Relaxed structures: Fm-3m Au(111) on P2/c InNbO4(110)

11 cells of Au(111) on 2 of InNbO4(110), with [2-31] along [1-10]; the film is strained by +0.2% and −3.8% in the plane and +2.4% along its normal. The learned potential PET-MAD placed the film on the substrate, for up to three pairs of terminations. DFT then relaxed up to 6 Å on each side of the interface, with the rest of the substrate held and the rest of the film rigid, and the same atoms of each slab alone.

The interface (Au55In20Nb20O80), relaxed in r2SCAN+rVV10:
175
Lattice="-0.0866 7.5468 0 -10.2926 0 0 0 0 44.8" pbc="T T F"
O -9.011 1.048 7.185
O -3.864 1.048 7.185
O -8.536 4.556 7.243
O -3.389 4.556 7.243
In -8.753 6.582 7.815
In -3.607 6.582 7.815
Nb -9.021 2.817 7.895
Nb -3.875 2.817 7.895
O -5.59 3.191 8.298
O -0.444 3.191 8.298
O -6.895 7.212 8.438
O -1.748 7.212 8.438
O -8.146 2.551 9.527
O -3 2.551 9.527
O -9.767 6.237 9.617
O -4.621 6.237 9.617
In -6.312 3.42 10.235
In -1.166 3.42 10.235
Nb -6.291 7.186 10.16
Nb -1.145 7.186 10.16
O -5.476 1.367 10.417
O -0.329 1.367 10.417
O -7.24 5.285 10.442
O -2.094 5.285 10.442
O -7.852 0.002 11.231
O -2.705 0.002 11.231
O -9.665 3.933 11.298
O -4.519 3.933 11.298
In -8.863 1.82 11.523
In -3.717 1.82 11.523
Nb -8.872 5.631 11.508
Nb -3.726 5.631 11.508
O -5.344 6.615 12.027
O -0.197 6.615 12.027
O -7.101 2.847 12.191
O -1.954 2.847 12.191
O -8.119 5.521 13.23
O -2.973 5.521 13.23
O -9.83 1.754 13.383
O -4.684 1.754 13.383
Nb -6.303 2.767 13.898
Nb -1.157 2.767 13.898
In -6.346 6.555 13.886
In -1.2 6.555 13.886
O -7.257 0.854 14.138
O -2.11 0.854 14.138
O -5.546 4.478 14.105
O -0.4 4.478 14.105
O -7.922 3.097 14.986
O -2.776 3.097 14.986
O -9.719 7.02 15.019
O -4.573 7.02 15.019
Nb -8.876 1.184 15.225
Nb -3.73 1.184 15.225
In -8.919 4.943 15.238
In -3.773 4.943 15.238
O -5.349 2.197 15.74
O -0.203 2.197 15.74
O -7.146 5.977 15.893
O -2 5.977 15.893
O -8.119 1.089 16.946
O -2.973 1.089 16.946
O -9.916 4.869 17.099
O -4.77 4.869 17.099
In -6.346 2.123 17.601
In -1.2 2.123 17.601
Nb -6.389 5.882 17.614
Nb -1.243 5.882 17.614
O -5.546 0.046 17.82
O -0.4 0.046 17.82
O -7.343 3.969 17.853
O -2.197 3.969 17.853
O -9.719 2.589 18.734
O -4.573 2.589 18.734
O -8.009 6.212 18.701
O -2.863 6.212 18.701
Nb -8.963 4.299 18.941
Nb -3.816 4.299 18.941
In -8.919 0.511 18.953
In -3.773 0.511 18.953
O -5.436 5.312 19.456
O -0.29 5.312 19.456
O -7.146 1.545 19.609
O -2 1.545 19.609
O -8.171 4.22 20.639
O -3.027 4.223 20.641
O -9.938 0.435 20.832
O -4.779 0.425 20.835
Nb -6.401 1.401 21.336
Nb -1.254 1.417 21.332
In -6.398 5.256 21.318
In -1.26 5.278 21.297
O -5.616 3.107 21.535
O -0.49 3.138 21.529
O -7.439 7.062 21.602
O -2.282 7.086 21.597
O -8.03 1.764 22.41
O -2.877 1.779 22.418
O -9.823 5.706 22.484
O -4.653 5.692 22.491
In -8.988 3.622 22.563
In -3.815 3.637 22.584
Nb -9.058 7.433 22.747
Nb -3.901 7.428 22.736
O -7.176 4.525 23.244
O -5.494 0.787 23.274
O -0.325 0.868 23.287
O -2.032 4.635 23.251
O -8.339 7.325 24.411
O -3.204 7.43 24.421
O -4.622 3.619 24.501
O -9.695 3.77 24.525
Nb -6.331 4.084 24.838
Nb -1.077 4.394 24.826
In -6.413 0.396 25.154
In -1.339 0.71 25.159
O -7.047 2.461 25.489
O -1.878 2.834 25.513
O -0.985 6.127 25.584
O -6.301 5.762 25.698
Au -0.077 1.454 27.675
Au -5.609 0.253 27.791
Au -2.86 0.788 27.759
Au -7.624 2.199 27.803
Au -4.712 2.918 27.792
Au -9.447 4.246 27.846
Au -3.854 5.637 27.837
Au -8.515 7.013 27.811
Au -1.961 3.548 27.863
Au -6.649 4.954 27.911
Au -1.032 6.286 27.902
Au -9.13 2.575 30.232
Au -6.324 3.292 30.239
Au -7.215 0.553 30.256
Au -4.417 1.244 30.269
Au -1.622 1.902 30.256
Au -3.528 3.974 30.259
Au -0.727 4.641 30.268
Au -8.216 5.351 30.273
Au -5.406 6.063 30.278
Au -2.615 6.725 30.273
Au -10.11 7.397 30.268
Au -1.306 0.25 32.667
Au -8.799 0.936 32.667
Au -6 1.622 32.667
Au -3.201 2.308 32.667
Au -0.402 2.994 32.667
Au -7.895 3.68 32.667
Au -5.096 4.366 32.667
Au -2.297 5.052 32.667
Au -9.79 5.738 32.667
Au -6.991 6.425 32.667
Au -4.192 7.111 32.667
Au -5.674 0.025 35.101
Au -2.875 0.711 35.101
Au -0.076 1.397 35.101
Au -7.569 2.083 35.101
Au -4.77 2.769 35.101
Au -1.971 3.455 35.101
Au -9.464 4.141 35.101
Au -6.665 4.828 35.101
Au -3.866 5.514 35.101
Au -1.067 6.2 35.101
Au -8.56 6.886 35.101
Au -7.245 0.479 37.599
Au -4.446 1.165 37.599
Au -1.647 1.851 37.599
Au -9.14 2.537 37.599
Au -6.341 3.223 37.599
Au -3.542 3.909 37.599
Au -0.743 4.595 37.599
Au -8.236 5.281 37.599
Au -5.437 5.967 37.599
Au -2.638 6.653 37.599
Au -10.131 7.34 37.599

The strained slab of Fm-3m Au(111) alone (Au55), relaxed in r2SCAN+rVV10:
55
Lattice="-0.0866 7.5468 0 -10.2926 0 0 0 0 23.04" pbc="T T F"
Au -5.612 0.109 6.621
Au -2.813 0.795 6.622
Au -10.306 1.481 6.622
Au -7.507 2.167 6.622
Au -4.708 2.854 6.621
Au -1.909 3.539 6.622
Au -9.402 4.226 6.622
Au -6.603 4.912 6.62
Au -3.804 5.597 6.621
Au -1.005 6.283 6.621
Au -8.498 6.97 6.621
Au -7.217 0.556 9.11
Au -4.418 1.242 9.11
Au -1.619 1.927 9.11
Au -9.112 2.614 9.11
Au -6.313 3.3 9.109
Au -3.513 3.986 9.11
Au -0.714 4.673 9.11
Au -8.207 5.359 9.11
Au -5.409 6.044 9.11
Au -2.61 6.73 9.11
Au -10.102 7.416 9.11
Au -1.31 0.325 11.524
Au -8.804 1.011 11.524
Au -6.004 1.697 11.524
Au -3.205 2.383 11.524
Au -0.406 3.069 11.524
Au -7.899 3.755 11.524
Au -5.1 4.441 11.524
Au -2.301 5.127 11.524
Au -9.794 5.813 11.524
Au -6.995 6.499 11.524
Au -4.196 7.185 11.524
Au -5.678 0.1 13.957
Au -2.879 0.786 13.957
Au -0.08 1.472 13.957
Au -7.574 2.158 13.957
Au -4.774 2.844 13.957
Au -1.975 3.53 13.957
Au -9.469 4.216 13.957
Au -6.669 4.902 13.957
Au -3.87 5.588 13.957
Au -1.071 6.275 13.957
Au -8.564 6.961 13.957
Au -7.25 0.554 16.455
Au -4.45 1.24 16.455
Au -1.651 1.926 16.455
Au -9.145 2.612 16.455
Au -6.345 3.298 16.455
Au -3.546 3.984 16.455
Au -0.747 4.67 16.455
Au -8.24 5.356 16.455
Au -5.441 6.042 16.455
Au -2.642 6.728 16.455
Au -10.135 7.414 16.455
